Relaxed structures from a DFT study of rock-salt MgO with 1 Be for Mg in 16 formula units; (111) film at +2% biaxial strain

They can include metastable forms, forms that only their symmetry keeps from distorting, and reference structures, such as a clean host or a free molecule. Many lattices were held, and may come from another functional. Learned potentials proposed many of the starting structures, and made any amorphous part.

A crystal, started in the rock salt structure (BeMg15O16), relaxed in PBEsol while clamped as a (111) film:
{"group": "Cm", "cell": {"a": 8.485, "b": 12.086, "c": 7.217, "beta": 124.28}, "sites": [["Be", "2a", 0.1645, 0, 0.6658], ["Mg", "2a", 0.2527, 0.5, 0.7507], ["Mg", "2a", 0.4953, 0, 0.2381], ["Mg", "2a", 0.4974, 0.5, 0.2402], ["Mg", "4b", 0.0022, 0.2496, 0.2522], ["Mg", "4b", 0.1188, 0.3779, 0.9958], ["Mg", "4b", 0.1348, 0.1258, 0.0033], ["Mg", "4b", 0.2564, 0.2478, 0.7598], ["Mg", "4b", 0.3691, 0.3716, 0.4968], ["Mg", "4b", 0.3819, 0.1212, 0.5086], ["O", "2a", 0.0133, 0.5, 0.7519], ["O", "2a", 0.0151, 0, 0.7438], ["O", "2a", 0.2507, 0.5, 0.2507], ["O", "2a", 0.2528, 0, 0.2511], ["O", "4b", 0.0025, 0.2504, 0.752], ["O", "4b", 0.1294, 0.1131, 0.5156], ["O", "4b", 0.1311, 0.3728, 0.5057], ["O", "4b", 0.2549, 0.2488, 0.2578], ["O", "4b", 0.382, 0.1305, 0.0113], ["O", "4b", 0.3825, 0.376, 0.0039]]}

A crystal, started in the rock salt structure (BeMg15O16), relaxed in r2SCAN+rVV10 while clamped as a (111) film:
{"group": "Cm", "cell": {"a": 8.441, "b": 12.021, "c": 7.18, "beta": 124.27}, "sites": [["Be", "2a", 0.1625, 0, 0.6638], ["Mg", "2a", 0.253, 0.5, 0.7507], ["Mg", "2a", 0.4955, 0, 0.2384], ["Mg", "2a", 0.4974, 0.5, 0.2397], ["Mg", "4b", 0.0024, 0.2495, 0.2525], ["Mg", "4b", 0.119, 0.3779, 0.996], ["Mg", "4b", 0.135, 0.1259, 0.0035], ["Mg", "4b", 0.2566, 0.2478, 0.7601], ["Mg", "4b", 0.3688, 0.3714, 0.4967], ["Mg", "4b", 0.3821, 0.1212, 0.5088], ["O", "2a", 0.0137, 0.5, 0.752], ["O", "2a", 0.0146, 0, 0.7437], ["O", "2a", 0.2509, 0.5, 0.2509], ["O", "2a", 0.2528, 0, 0.2512], ["O", "4b", 0.0026, 0.2504, 0.7521], ["O", "4b", 0.129, 0.1133, 0.515], ["O", "4b", 0.1312, 0.3728, 0.5057], ["O", "4b", 0.255, 0.2488, 0.2578], ["O", "4b", 0.3823, 0.1306, 0.0117], ["O", "4b", 0.3825, 0.376, 0.0039]]}

A crystal, started in the rock salt structure (BeMg15O16), relaxed in LDA while clamped as a (111) film:
{"group": "Cm", "cell": {"a": 8.382, "b": 11.944, "c": 7.128, "beta": 124.3}, "sites": [["Be", "2a", 0.1689, 0, 0.6701], ["Mg", "2a", 0.2528, 0.5, 0.7507], ["Mg", "2a", 0.4956, 0, 0.2388], ["Mg", "2a", 0.4978, 0.5, 0.2412], ["Mg", "4b", 0.0022, 0.2495, 0.2523], ["Mg", "4b", 0.1192, 0.3777, 0.9961], ["Mg", "4b", 0.1343, 0.1257, 0.003], ["Mg", "4b", 0.256, 0.2478, 0.7591], ["Mg", "4b", 0.3698, 0.372, 0.4972], ["Mg", "4b", 0.3814, 0.1214, 0.5082], ["O", "2a", 0.0122, 0.5, 0.7518], ["O", "2a", 0.0151, 0, 0.7444], ["O", "2a", 0.2511, 0.5, 0.2511], ["O", "2a", 0.2524, 0, 0.251], ["O", "4b", 0.0023, 0.2503, 0.7517], ["O", "4b", 0.1298, 0.1134, 0.5156], ["O", "4b", 0.1307, 0.373, 0.5052], ["O", "4b", 0.2546, 0.2489, 0.2572], ["O", "4b", 0.3813, 0.13, 0.0102], ["O", "4b", 0.382, 0.3759, 0.0037]]}
